Relaxed structures: Cu3Al with Au on 9 of 18 Cu sites and Pb on 1 of 6 Al sites

The cell and atoms relaxed within their starting symmetry. The learned potential PET-MAD chose the sites of any additives.

The crystal (Al5Au9Cu9Pb), relaxed in r2SCAN:
24
Lattice="6.4973 0.0252 -0.0934 3.025 6.4463 -0.0093 0.3838 1.3804 8.6337" pbc="T T T"
Au 5.72 1.369 0.368
Cu 6.83 6.06 0.559
Al 4.1 5.916 0.997
Au 2.153 4.151 1.396
Au 5.697 3.909 1.646
Al 3.773 2.09 1.992
Cu 1.085 1.814 2.458
Cu 8.619 6.505 2.681
Au 5.892 6.349 3.14
Cu 3.785 4.572 3.385
Al 7.6 4.264 3.735
Au 5.494 2.425 4.076
Cu 2.78 2.276 4.366
Al 3.819 6.865 4.729
Cu 7.706 6.549 5.074
Cu 5.585 4.805 5.327
Cu 7.33 2.822 5.903
Au 3.016 4.483 5.856
Al 4.659 2.571 6.636
Au 5.641 7.319 6.625
Au 9.402 7.064 7.206
Pb 7.207 5.079 7.545
Cu 4.423 4.905 8.117
Au 2.607 2.952 8.537
